Relaxed structures from a DFT study of one added water molecule (whole or as two hydroxyls) in amorphous InGaZnO4 of low density (5.53 g/cm³)

They can include metastable forms and reference structures, such as a clean host or a free molecule. Learned potentials proposed many of the starting structures, and made any amorphous part.

A periodic cell (24 Ga, 2 H, 24 In, 97 O and 24 Zn atoms), relaxed in r2SCAN:
171
Lattice="13.1141 0 0 0 13.1141 0 0 0 13.1141" pbc="T T T"
In 5.516 0.92 0.062
O 4.651 2.965 0.11
O 11.515 6.023 0.426
In 9.477 6.382 0.401
O 11.86 9.971 0.389
O 11.951 0.474 0.483
Zn 0.66 10.191 0.618
O 3.416 5.448 0.652
O 1.879 2.23 0.762
Zn 1.91 4.156 0.889
O 6.033 12.207 0.928
O 7.198 1.988 1.034
O 6.553 9.233 0.979
O 8.464 4.625 1.116
O 3.78 8.354 1.065
Ga 4.784 9.962 1.069
In 7.712 11.027 1.07
O 2.189 12.28 1.347
O 6.096 6.492 1.665
Ga 4.269 6.723 1.674
O 9.65 0.614 1.807
Ga 2.533 0.909 1.849
In 10.802 9.155 1.993
O 4.394 1.062 2.109
Zn 4.68 3.103 2.064
O 9.349 7.602 2.146
O 9.461 10.682 2.068
Zn 12.278 5.779 2.227
Ga 11.483 0.716 2.261
O 12.388 7.718 2.398
O 1.288 9.76 2.396
Ga 8.214 1.543 2.505
O 0.821 4.626 2.491
O 4.266 10.791 2.659
Ga 2.448 11.123 2.78
O 11.698 2.451 2.875
Ga 7.619 4.527 2.857
In 7.301 7.782 2.892
In 5.456 12.602 3.055
O 6.976 11.142 3.229
Zn 0.452 2.741 3.319
O 8.808 3.084 3.348
O 6.028 3.762 3.262
O 3.368 6.543 3.292
O 1.678 1.301 3.39
O 3.333 3.677 3.487
Ga 0.18 8.846 3.531
O 12.344 12.816 3.481
Ga 2.237 5.122 3.6
O 7.128 0.723 3.7
O 11.157 5.15 3.767
Zn 9.856 6.598 3.804
Ga 10.526 3.419 3.905
O 8.003 5.988 3.854
O 5.517 8.277 3.888
O 11.733 9.841 3.862
Zn 8.788 10.842 3.88
O 8.067 9.065 4.478
O 2.025 11.607 4.47
Ga 11.633 11.523 4.552
Ga 4.47 7.064 4.68
In 6.071 10.062 4.763
In 0.928 0.215 5.009
In 4.772 3.64 5.018
O 9.902 11.861 4.994
O 0.49 8.18 5.202
O 1.698 5.49 5.305
O 5.006 11.854 5.271
Ga 6.864 1.123 5.449
O 5.052 1.637 5.442
O 0.258 2.197 5.381
O 5.14 5.634 5.638
O 10.375 7.256 5.566
O 10.446 3.325 5.77
O 3.439 8.052 5.816
Ga 1.808 7.218 6.023
Zn 3.155 11.637 5.967
O 12.698 11.952 6.012
Zn 1.319 3.701 6.149
Zn 8.83 8.356 6.08
Zn 11.986 8.171 6.322
O 7.35 2.62 6.409
In 10.974 5.335 6.379
O 7.398 12.807 6.514
Zn 3.657 1.331 6.772
O 3.103 3.262 6.755
O 6.048 9.76 6.849
O 2.204 0.123 6.865
In 11.952 2.191 6.932
In 9.338 12.179 6.943
O 12.714 4.197 7.015
O 10.099 1.042 7.29
Zn 4.366 8.876 7.304
O 9.019 9.959 7.304
O 7.638 7.358 7.415
In 5.912 5.997 7.513
In 5.715 11.925 7.456
In 9.033 2.872 7.578
O 3.65 10.663 7.598
O 9.323 4.947 7.675
O 11.902 6.697 7.73
O 12.01 9.474 7.678
Ga 12.588 11.224 7.68
O 1.608 7.088 7.806
Zn 6.129 2.228 7.893
Zn 0.347 5.621 8.103
O 5.023 0.695 8.185
O 5.375 4.04 8.223
O 12.763 0.92 8.376
O 10.907 11.775 8.375
In 7.367 9.423 8.473
Ga 8.633 6.298 8.639
O 4.673 7.391 8.577
In 3.333 3.797 8.835
Zn 10.427 9.846 8.751
O 0.824 11.348 8.933
In 1.515 0.445 9.126
O 10.661 2.712 9.091
Ga 2.643 10.818 9.102
Zn 2.759 7.471 9.234
O 6.748 11.301 9.159
O 7.499 2.791 9.292
O 1.47 4.593 9.258
In 10.937 0.523 9.392
O 6.997 5.773 9.444
Zn 11.721 7.529 9.45
H 10.878 3.425 9.701
O 9.719 7.301 9.671
O 2.99 1.961 9.752
O 8.935 0.244 9.995
O 3.084 12.316 9.989
Ga 6.307 4.16 10.095
O 2.473 9.27 10.087
Zn 4.559 0.5 10.191
Zn 5.787 7.223 10.261
O 7.099 8.571 10.309
O 9.272 10.011 10.316
Zn 8.055 11.678 10.515
O 4.472 4.509 10.57
O 12.011 9.154 10.608
Ga 7.854 1.576 10.652
O 12.646 6.342 10.792
Zn 0.644 9.917 10.787
Ga 1.069 5.404 10.854
O 2.503 6.639 11.012
O 0.73 1.011 11.118
Ga 8.775 8.159 11.062
O 6.286 0.78 11.174
O 11.327 12.52 11.29
In 2.375 2.135 11.831
O 6.783 3.754 11.805
In 10.666 10.434 11.848
Ga 3.735 5.481 11.935
O 4.863 7.097 11.921
O 9.055 2.116 12.044
O 1.878 4.232 12.018
O 0.904 11.415 12.146
O 3.704 0.539 12.183
O 7.979 6.823 12.168
In 3.076 8.493 12.159
Ga 12.96 12.943 12.169
In 12.246 7.698 12.426
O 10.099 8.324 12.441
Zn 2.853 11.95 12.383
O 1.014 8.643 12.521
O 8.834 11.679 12.458
O 3.946 10.381 12.575
H 5.36 3.447 12.733
In 9.934 0.356 12.787
Ga 7.973 3.288 13.065
Zn 6.429 7.455 13.079

A periodic cell (24 Ga, 2 H, 24 In, 97 O and 24 Zn atoms), relaxed in HSE06:
171
Lattice="13.1141 0 0 0 13.1141 0 0 0 13.1141" pbc="T T T"
In 5.518 0.943 0.053
O 4.689 2.961 0.149
O 11.51 5.974 0.382
In 9.488 6.369 0.433
O 11.801 10.221 0.449
O 11.938 0.511 0.466
O 3.437 5.439 0.624
Zn 0.603 10.2 0.617
O 1.899 2.224 0.754
Zn 1.929 4.149 0.868
O 6.506 9.274 0.934
O 6.079 12.282 0.947
In 7.682 11.03 1.049
O 7.208 2.001 1.052
O 8.479 4.615 1.122
O 3.737 8.322 1.059
Ga 4.737 9.918 1.076
O 2.18 12.295 1.35
O 6.104 6.537 1.657
Ga 4.277 6.706 1.661
O 9.653 0.6 1.811
Ga 2.534 0.914 1.859
In 10.784 9.173 1.925
O 4.387 1.048 2.134
Zn 4.714 3.066 2.106
O 9.387 10.631 2.061
Zn 12.291 5.779 2.184
O 9.35 7.603 2.151
Ga 11.484 0.718 2.251
O 12.374 7.739 2.311
O 1.276 9.77 2.386
Ga 8.22 1.526 2.511
O 0.85 4.631 2.477
O 4.249 10.803 2.633
Ga 2.433 11.13 2.772
O 11.695 2.441 2.884
Ga 7.647 4.5 2.869
In 7.314 7.751 2.929
In 5.469 12.592 3.038
O 6.951 11.127 3.243
Zn 0.444 2.746 3.304
O 6.042 3.782 3.29
O 3.402 6.51 3.286
O 1.659 1.303 3.384
O 8.823 3.063 3.355
O 3.348 3.668 3.517
Ga 0.15 8.839 3.485
O 12.33 12.817 3.476
Ga 2.252 5.109 3.6
O 7.129 0.72 3.71
O 11.157 5.149 3.686
Zn 9.876 6.594 3.809
O 11.715 9.837 3.817
Ga 10.536 3.434 3.901
O 8.022 5.969 3.852
O 5.528 8.273 3.898
Zn 8.774 10.817 3.874
O 8.055 9.046 4.496
Ga 11.633 11.51 4.528
O 2.035 11.627 4.459
Ga 4.479 7.055 4.677
In 6.068 10.056 4.771
In 0.925 0.214 4.998
In 4.78 3.657 5.033
O 9.905 11.823 4.995
O 0.471 8.151 5.147
O 1.703 5.488 5.298
O 5.013 11.846 5.293
O 0.261 2.193 5.384
Ga 6.883 1.123 5.459
O 5.089 1.677 5.487
O 10.373 7.221 5.588
O 5.149 5.641 5.658
O 10.464 3.366 5.77
O 3.433 8.044 5.792
Ga 1.801 7.224 5.993
Zn 3.155 11.647 5.969
O 12.701 11.936 5.987
Zn 8.828 8.339 6.094
Zn 1.327 3.695 6.154
Zn 11.996 8.161 6.312
O 7.399 2.593 6.437
In 10.963 5.33 6.446
O 7.414 12.802 6.521
O 2.201 0.134 6.847
Zn 3.664 1.335 6.78
O 3.11 3.264 6.77
O 6.038 9.75 6.849
In 11.962 2.193 6.917
In 9.353 12.199 6.924
O 12.718 4.187 7.037
O 10.124 1.066 7.274
Zn 4.347 8.875 7.286
O 9.005 9.956 7.316
O 7.634 7.332 7.431
In 5.902 5.996 7.537
In 5.728 11.923 7.454
In 9.048 2.872 7.615
O 3.632 10.651 7.6
O 9.336 4.936 7.74
O 11.924 6.699 7.724
O 11.99 9.477 7.659
Ga 12.585 11.215 7.654
O 1.606 7.128 7.778
Zn 6.141 2.233 7.894
Zn 0.378 5.631 8.084
O 5.037 0.686 8.183
O 5.382 4.045 8.229
O 10.908 11.79 8.344
O 12.758 0.949 8.385
In 7.353 9.418 8.459
O 4.664 7.396 8.576
Ga 8.619 6.295 8.676
Zn 10.415 9.87 8.741
In 3.356 3.775 8.841
O 0.814 11.35 8.905
In 1.5 0.442 9.12
Ga 2.628 10.818 9.098
O 10.62 2.686 9.156
O 1.536 4.64 9.232
Zn 2.742 7.474 9.234
O 6.732 11.278 9.16
O 7.492 2.794 9.318
In 10.935 0.521 9.385
Zn 11.724 7.524 9.439
O 6.986 5.772 9.462
O 2.968 1.958 9.749
O 9.733 7.284 9.692
H 10.803 3.374 9.798
O 8.92 0.228 9.942
O 3.062 12.325 9.961
Ga 6.317 4.158 10.121
O 2.45 9.275 10.096
Zn 4.546 0.493 10.187
Zn 5.793 7.257 10.254
O 7.149 8.558 10.286
O 9.303 10.005 10.348
Zn 8.062 11.663 10.507
Ga 7.86 1.547 10.64
O 4.478 4.503 10.574
O 12.015 9.143 10.606
Ga 1.095 5.377 10.842
O 12.67 6.305 10.752
Zn 0.631 9.931 10.791
O 2.501 6.644 11.031
O 0.72 1 11.112
Ga 8.824 8.176 11.075
O 6.276 0.805 11.174
O 11.311 12.543 11.278
In 2.349 2.112 11.823
O 6.79 3.816 11.84
In 10.693 10.448 11.85
Ga 3.77 5.507 11.92
O 4.864 7.125 11.911
O 9.035 2.086 12.044
O 1.863 4.2 12.003
O 0.892 11.426 12.138
O 3.706 0.544 12.179
O 8.026 6.894 12.212
In 3.024 8.491 12.17
Ga 12.939 12.946 12.165
In 12.252 7.615 12.373
Zn 2.839 11.961 12.424
O 10.185 8.331 12.479
O 0.953 8.633 12.537
O 8.826 11.691 12.454
O 3.893 10.362 12.595
In 9.928 0.346 12.801
H 5.383 3.461 12.78
Ga 7.977 3.281 13.067
Zn 6.434 7.496 13.072

A periodic cell (24 Ga, 24 In, 96 O and 24 Zn atoms), relaxed in r2SCAN:
168
Lattice="13.1141 0 0 0 13.1141 0 0 0 13.1141" pbc="T T T"
In 5.574 0.966 0.102
Ga 7.076 3.566 0.229
O 11.809 9.861 0.319
O 12.005 0.415 0.426
O 5.292 3.139 0.382
In 9.377 6.268 0.438
O 11.419 5.954 0.503
Zn 0.621 10.097 0.549
O 3.416 5.419 0.637
O 7.615 1.785 0.678
O 2.031 2.261 0.702
Zn 1.893 4.168 0.857
O 6.491 9.255 0.906
O 6.005 12.195 0.868
O 3.721 8.367 1
Ga 4.735 9.976 0.984
In 7.663 10.99 1.065
O 8.122 4.673 1.242
O 2.197 12.309 1.247
Ga 4.235 6.752 1.626
O 6.05 6.571 1.707
O 9.761 0.526 1.803
Ga 2.551 0.905 1.814
In 10.746 9.12 1.962
O 9.444 10.688 2.01
O 4.408 1.052 2.095
Ga 11.595 0.698 2.211
Zn 4.663 3.091 2.204
O 9.305 7.549 2.167
Zn 12.236 5.748 2.286
Ga 8.311 1.519 2.376
O 12.335 7.693 2.418
O 1.222 9.775 2.351
O 0.838 4.648 2.486
O 4.208 10.797 2.556
Ga 2.398 11.138 2.696
O 11.768 2.44 2.839
In 7.296 7.742 2.981
In 5.423 12.536 3.033
Ga 7.649 4.479 3.085
O 6.983 11.127 3.21
O 1.67 1.302 3.335
O 8.885 3.025 3.316
O 3.372 6.618 3.261
Zn 0.496 2.78 3.359
O 6.066 3.69 3.424
O 7.101 0.765 3.519
O 3.339 3.709 3.543
Ga 0.122 8.871 3.515
O 12.377 12.801 3.474
Ga 2.271 5.182 3.562
Zn 9.884 6.599 3.828
O 11.679 9.874 3.811
O 11.141 5.08 3.874
Zn 8.828 10.914 3.851
Ga 10.593 3.299 3.962
O 8.024 5.985 4.003
O 5.574 8.335 3.998
O 2.015 11.623 4.399
O 8.143 9.099 4.488
Ga 11.622 11.538 4.565
Ga 4.451 7.124 4.676
In 6.212 10.106 4.874
In 0.933 0.223 4.985
O 9.902 11.915 5.044
In 4.761 3.65 5.12
O 0.46 8.197 5.175
O 4.931 11.772 5.21
Ga 6.881 1.062 5.313
O 1.812 5.572 5.282
O 5.07 1.609 5.447
O 0.367 2.235 5.409
O 5.122 5.683 5.624
O 10.403 7.258 5.573
O 10.549 3.089 5.809
O 3.445 8.128 5.828
Zn 3.113 11.543 5.923
Ga 1.811 7.301 6.003
O 12.726 11.974 5.977
Zn 1.426 3.794 6.055
Zn 8.845 8.34 6.11
O 7.288 12.584 6.201
O 7.435 2.512 6.295
In 10.944 5.297 6.352
Zn 11.989 8.18 6.379
Zn 3.659 1.274 6.732
O 3.145 3.233 6.727
O 2.222 0.068 6.85
O 12.821 4.372 6.848
O 6.13 9.797 6.98
In 9.197 12.073 7.008
In 12.202 2.37 7.107
Zn 4.437 8.894 7.318
O 9.05 9.931 7.311
In 5.703 11.929 7.446
O 9.204 4.881 7.488
In 5.954 6.038 7.468
O 7.68 7.376 7.462
In 9.087 2.735 7.565
O 12.071 9.588 7.601
O 3.675 10.674 7.61
Zn 6.161 2.203 7.746
Ga 12.579 11.38 7.694
O 11.812 6.693 7.773
O 1.558 7.176 7.781
O 9.102 0.674 8.132
O 5.368 4.056 8.14
Zn 0.338 5.703 8.082
O 5.036 0.693 8.194
O 12.754 0.699 8.261
O 10.899 11.815 8.42
Ga 8.65 6.19 8.591
O 4.666 7.369 8.56
In 7.505 9.507 8.65
O 10.871 2.64 8.684
Zn 10.55 9.837 8.729
In 3.362 3.776 8.808
O 0.853 11.316 8.94
In 1.512 0.364 9.075
Ga 2.655 10.781 9.116
O 7.422 2.749 9.174
O 1.5 4.612 9.183
Zn 2.763 7.433 9.187
O 6.854 11.44 9.176
In 10.818 0.613 9.424
O 6.979 5.766 9.419
Zn 11.613 7.361 9.552
O 2.928 1.934 9.684
O 9.684 6.993 9.809
Ga 6.34 4.135 9.996
O 3.111 12.271 10.04
Zn 4.55 0.524 10.149
O 2.466 9.217 10.067
Zn 5.761 7.207 10.238
O 9.29 9.757 10.185
O 7.039 8.568 10.409
O 4.561 4.34 10.631
O 11.987 9.033 10.592
Zn 0.606 9.82 10.739
Ga 7.816 1.89 10.769
Ga 1.093 5.37 10.816
O 12.652 6.258 10.863
Zn 7.474 11.989 10.854
O 2.559 6.564 10.956
O 0.699 0.897 11.067
O 9.474 1.244 11.092
Ga 8.73 8.005 11.065
O 6.482 0.627 11.15
O 11.297 12.32 11.281
O 7.337 3.552 11.531
In 2.276 2.086 11.745
In 10.576 10.307 11.75
Ga 3.787 5.416 11.922
O 4.871 7.031 11.92
O 1.906 4.186 11.969
O 3.817 0.651 12.098
In 3.053 8.456 12.101
O 0.936 11.315 12.099
Ga 12.932 12.791 12.099
O 7.896 6.696 12.196
Zn 2.894 11.981 12.272
O 8.689 11.628 12.355
In 12.189 7.621 12.47
O 10.021 8.231 12.461
O 0.989 8.531 12.495
O 3.938 10.371 12.47
In 9.95 0.215 12.813
Zn 6.414 7.495 13.091

A periodic cell (24 Ga, 2 H, 24 In, 97 O and 24 Zn atoms), relaxed in r2SCAN:
171
Lattice="13.1141 0 0 0 13.1141 0 0 0 13.1141" pbc="T T T"
Zn 6.476 7.511 0.016
Ga 7.226 3.487 0.072
O 5.444 3.089 0.305
In 9.487 6.224 0.271
O 11.863 9.846 0.414
O 12.004 0.453 0.499
O 11.574 6.042 0.496
O 7.801 1.734 0.611
Zn 0.674 10.076 0.626
O 2.092 2.3 0.743
O 3.532 5.373 0.657
Zn 1.933 4.21 0.872
O 6.075 12.239 0.89
O 6.569 9.271 1.002
O 8.165 4.68 1.111
O 3.788 8.338 1.054
Ga 4.792 9.947 1.061
In 7.746 11.047 1.088
O 2.279 12.32 1.322
O 6.115 6.535 1.707
Ga 4.296 6.716 1.677
Ga 2.617 0.937 1.841
O 9.78 0.504 1.906
O 4.46 1.107 2.081
Zn 4.709 3.134 2.098
O 9.365 7.514 2.082
In 10.787 9.112 2.05
O 9.464 10.655 2.13
Ga 11.6 0.699 2.279
Zn 12.346 5.837 2.268
Ga 8.351 1.563 2.382
O 1.283 9.8 2.429
O 0.874 4.655 2.488
O 12.371 7.75 2.572
O 4.296 10.792 2.65
O 11.782 2.471 2.825
Ga 2.475 11.154 2.755
Ga 7.627 4.57 2.925
In 7.368 7.779 2.917
In 5.476 12.623 2.975
O 8.89 3.119 3.239
O 1.668 1.295 3.337
Zn 0.518 2.785 3.318
O 6.081 3.739 3.334
O 3.388 6.559 3.294
O 7.016 11.224 3.254
O 7.137 0.83 3.531
O 3.369 3.691 3.517
Ga 2.276 5.136 3.627
Ga 0.167 8.952 3.617
O 12.346 12.835 3.592
Ga 10.595 3.43 3.834
O 11.234 5.167 3.831
Zn 9.914 6.621 3.785
O 8.059 6.001 3.94
O 5.562 8.279 3.888
O 11.701 9.919 3.943
Zn 8.826 10.95 3.955
O 8.112 9.12 4.464
O 2.071 11.634 4.456
Ga 4.496 7.082 4.679
In 6.08 10.083 4.724
Ga 11.567 11.585 4.687
In 0.947 0.211 4.984
In 4.823 3.634 5.057
O 9.856 11.958 5.202
Ga 6.783 1.147 5.283
O 4.961 1.575 5.35
O 1.665 5.519 5.309
O 0.527 8.288 5.278
O 5.017 11.857 5.286
O 0.312 2.207 5.391
O 5.143 5.646 5.644
O 10.396 7.289 5.56
O 10.483 3.298 5.689
O 3.454 8.058 5.815
Ga 1.817 7.246 6.042
Zn 3.156 11.633 5.984
Zn 8.86 8.421 6.078
O 12.728 11.992 6.08
O 7.177 2.752 6.153
Zn 1.358 3.727 6.186
In 11.069 5.347 6.303
Zn 11.987 8.204 6.333
O 7.368 12.994 6.511
Zn 3.616 1.324 6.749
O 3.145 3.275 6.764
O 6.043 9.739 6.796
O 2.154 0.133 6.894
In 12.014 2.166 6.93
O 12.727 4.171 7.055
In 8.914 2.969 7.215
In 9.238 12.346 7.21
Zn 4.37 8.883 7.307
O 8.966 10.031 7.341
O 7.691 7.327 7.367
In 5.725 11.933 7.422
In 5.951 6.011 7.497
O 10.16 1.348 7.585
O 3.632 10.66 7.607
O 9.471 4.908 7.673
O 11.96 6.695 7.694
O 11.977 9.469 7.734
Ga 12.6 11.198 7.716
Zn 6.123 2.166 7.765
O 1.643 7.095 7.826
Zn 0.379 5.621 8.137
O 4.982 0.693 8.152
O 5.425 4.018 8.209
In 7.313 9.388 8.442
O 10.971 11.842 8.389
O 12.672 1.158 8.638
Ga 8.72 6.283 8.582
O 4.737 7.389 8.587
Zn 10.373 9.903 8.759
In 3.414 3.774 8.862
O 0.849 11.382 8.942
O 7.595 2.682 8.99
In 1.467 0.439 9.146
Ga 2.667 10.827 9.138
O 1.568 4.607 9.242
Zn 2.827 7.462 9.228
O 6.548 11.199 9.182
O 7.087 5.723 9.384
Zn 11.762 7.564 9.412
O 8.726 13.056 9.381
In 10.863 0.47 9.615
O 9.752 7.375 9.571
O 2.961 1.947 9.733
Ga 6.463 4.058 9.979
O 2.491 9.257 10.093
O 3.091 12.314 10.059
Zn 4.609 0.484 10.16
Zn 5.879 7.136 10.29
O 7.117 8.539 10.27
O 9.255 10.013 10.345
Ga 8.013 1.473 10.375
Zn 7.956 11.615 10.486
O 12.045 9.129 10.632
O 4.671 4.378 10.651
O 12.729 6.335 10.749
Ga 1.16 5.416 10.845
Zn 0.674 9.87 10.837
O 6.432 0.77 11.049
O 2.636 6.587 10.999
Ga 8.788 8.124 11.021
O 0.767 0.906 11.188
O 9.737 1.601 11.171
O 7.539 3.515 11.388
H 8.996 4.257 11.417
O 11.375 12.348 11.354
O 9.817 4.802 11.604
H 10.56 4.191 11.651
In 2.355 2.106 11.793
Ga 3.885 5.433 11.942
O 4.936 7.072 11.943
In 10.649 10.376 11.884
O 1.934 4.215 12.003
O 7.929 6.832 12.138
In 3.123 8.47 12.139
O 3.839 0.629 12.152
O 0.974 11.337 12.203
Ga 12.98 12.828 12.217
Zn 2.938 11.993 12.339
In 12.244 7.658 12.397
O 10.106 8.24 12.386
O 8.818 11.706 12.447
O 1.056 8.547 12.533
O 3.971 10.376 12.568
In 9.906 0.393 12.865
In 5.695 0.951 13.085

A periodic cell (24 Ga, 2 H, 24 In, 97 O and 24 Zn atoms), relaxed in HSE06:
171
Lattice="13.1141 0 0 0 13.1141 0 0 0 13.1141" pbc="T T T"
Zn 6.48 7.547 0.003
Ga 7.28 3.466 0.078
In 9.481 6.234 0.28
O 5.516 3.032 0.355
O 11.84 9.87 0.419
O 11.968 0.468 0.48
O 11.561 6.063 0.484
O 7.901 1.731 0.593
O 3.558 5.358 0.627
Zn 0.649 10.081 0.632
O 2.125 2.294 0.741
Zn 1.946 4.203 0.857
O 6.534 9.315 0.946
O 6.139 12.311 0.9
O 3.763 8.311 1.041
O 8.173 4.682 1.127
Ga 4.756 9.914 1.06
In 7.74 11.041 1.068
O 2.26 12.331 1.327
O 6.123 6.58 1.698
Ga 4.306 6.7 1.658
O 9.783 0.461 1.928
Ga 2.607 0.938 1.859
In 10.777 9.107 2.035
O 4.438 1.081 2.126
Zn 4.749 3.073 2.141
O 9.358 7.513 2.091
O 9.427 10.613 2.118
Zn 12.348 5.839 2.249
Ga 11.595 0.692 2.271
Ga 8.371 1.537 2.386
O 1.276 9.808 2.436
O 0.892 4.658 2.477
O 12.358 7.756 2.561
O 4.285 10.807 2.619
O 11.766 2.457 2.833
Ga 2.465 11.164 2.753
Ga 7.648 4.542 2.942
In 5.493 12.611 2.949
In 7.377 7.745 2.955
O 8.898 3.095 3.245
O 1.643 1.306 3.339
Zn 0.496 2.792 3.307
O 3.421 6.532 3.281
O 7.002 11.21 3.26
O 6.086 3.758 3.366
O 7.128 0.837 3.527
O 3.376 3.684 3.535
Ga 2.288 5.129 3.618
Ga 0.151 8.952 3.606
O 12.347 12.834 3.581
Ga 10.597 3.434 3.844
O 11.235 5.157 3.789
Zn 9.93 6.609 3.792
O 8.073 5.98 3.944
O 5.575 8.279 3.902
O 11.694 9.927 3.918
Zn 8.824 10.932 3.943
O 2.085 11.665 4.446
O 8.107 9.105 4.474
Ga 4.504 7.077 4.673
In 6.089 10.081 4.734
Ga 11.57 11.586 4.671
In 0.941 0.217 4.981
In 4.811 3.65 5.068
O 9.86 11.94 5.194
Ga 6.801 1.154 5.283
O 1.678 5.517 5.295
O 0.519 8.271 5.257
O 5.025 11.845 5.307
O 4.994 1.617 5.406
O 0.301 2.201 5.408
O 10.402 7.263 5.579
O 10.491 3.334 5.702
O 5.145 5.65 5.657
O 3.454 8.048 5.795
Ga 1.818 7.245 6.022
Zn 3.154 11.646 5.989
Zn 8.858 8.402 6.086
O 12.732 11.985 6.059
O 7.229 2.735 6.165
Zn 1.359 3.726 6.178
In 11.059 5.348 6.35
Zn 12.002 8.193 6.35
O 7.381 12.983 6.496
Zn 3.615 1.334 6.771
O 3.14 3.282 6.784
O 6.039 9.73 6.796
O 2.152 0.143 6.884
In 12.025 2.182 6.95
O 12.732 4.177 7.065
In 8.932 2.976 7.237
In 9.246 12.352 7.188
Zn 4.357 8.885 7.289
O 8.961 10.023 7.343
O 7.676 7.307 7.371
In 5.738 11.941 7.411
In 5.931 6.011 7.512
O 10.175 1.365 7.58
O 3.613 10.649 7.608
O 9.473 4.904 7.712
O 11.966 6.694 7.708
O 11.97 9.485 7.721
Ga 12.596 11.205 7.697
Zn 6.13 2.179 7.752
O 1.648 7.108 7.804
Zn 0.398 5.629 8.132
O 4.997 0.69 8.153
O 5.416 4.023 8.222
In 7.31 9.396 8.428
O 10.967 11.86 8.36
Ga 8.697 6.281 8.596
O 4.72 7.39 8.58
O 12.667 1.165 8.651
Zn 10.373 9.921 8.751
In 3.414 3.761 8.873
O 0.841 11.396 8.922
O 7.592 2.692 8.996
Ga 2.648 10.827 9.131
In 1.453 0.436 9.155
O 1.604 4.645 9.244
Zn 2.805 7.462 9.233
O 6.554 11.201 9.16
O 7.067 5.725 9.389
Zn 11.746 7.535 9.436
O 8.731 13.061 9.359
In 10.86 0.464 9.61
O 9.742 7.364 9.575
O 2.94 1.947 9.735
Ga 6.462 4.059 9.989
O 3.07 12.313 10.048
Zn 4.597 0.474 10.149
O 2.47 9.261 10.095
O 7.139 8.543 10.246
Zn 5.874 7.171 10.271
O 9.267 10.019 10.35
Ga 8.02 1.47 10.357
Zn 7.971 11.614 10.464
O 12.037 9.125 10.634
O 4.67 4.372 10.664
O 12.736 6.331 10.76
Ga 1.158 5.403 10.857
Zn 0.659 9.877 10.85
O 6.442 0.774 11.037
O 2.627 6.588 11.018
Ga 8.8 8.135 11.019
O 0.767 0.901 11.195
O 9.736 1.585 11.158
O 11.373 12.341 11.33
O 7.54 3.526 11.393
H 9.003 4.252 11.424
O 9.82 4.784 11.63
H 10.558 4.173 11.679
In 2.344 2.095 11.796
Ga 3.909 5.467 11.925
O 4.935 7.102 11.926
In 10.65 10.387 11.884
O 1.884 4.185 12.002
O 3.846 0.63 12.141
O 7.944 6.86 12.149
In 3.091 8.475 12.139
O 0.95 11.349 12.21
Ga 12.952 12.835 12.21
In 12.233 7.661 12.386
O 10.113 8.252 12.386
Zn 2.917 12.001 12.353
O 1.034 8.55 12.539
O 8.829 11.714 12.451
O 3.931 10.367 12.581
In 9.868 0.416 12.877
In 5.709 0.953 13.046
